Relaxed crystal structures

Zr3Fe4Sn4 (Pnma), relaxed in r2SCAN:
{"group": "Pnma", "cell": {"a": 8.217, "b": 9.005, "c": 10.751}, "sites": [["Zr", "4c", 0.0572, 0.25, 0.0544], ["Zr", "8d", 0.0552, 0.549, 0.6357], ["Fe", "4c", 0.136, 0.25, 0.7647], ["Fe", "4c", 0.1929, 0.25, 0.523], ["Fe", "8d", 0.207, 0.0084, 0.9012], ["Sn", "4c", 0.2377, 0.25, 0.2892], ["Sn", "4c", 0.39, 0.25, 0.9208], ["Sn", "8d", 0.1109, 0.5682, 0.1438]]}

Fe5Sn7 (I4mm), relaxed in r2SCAN:
{"group": "I4mm", "cell": {"a": 8.435, "c": 6.578}, "sites": [["Fe", "2a", 0, 0, 0], ["Fe", "8d", 0.2089, 0, 0.2824], ["Sn", "2a", 0, 0, 0.6032], ["Sn", "4b", 0, 0.5, 0.061], ["Sn", "8c", 0.2185, 0.2185, 0.9566]]}

Fe3GaSn2 (P6/mmm), relaxed in r2SCAN:
{"group": "P6/mmm", "cell": {"a": 5.132, "c": 4.511}, "sites": [["Fe", "3f", 0.5, 0, 0], ["Ga", "1a", 0, 0, 0], ["Sn", "2d", "1/3", "2/3", 0.5]]}

Fe3In3Sn4 (Im-3m), relaxed in r2SCAN:
{"group": "Im-3m", "cell": {"a": 9.421}, "sites": [["Fe", "12e", 0.3632, 0, 0], ["In", "12d", 0.25, 0, 0.5], ["Sn", "16f", 0.1616, 0.1616, 0.1616]]}
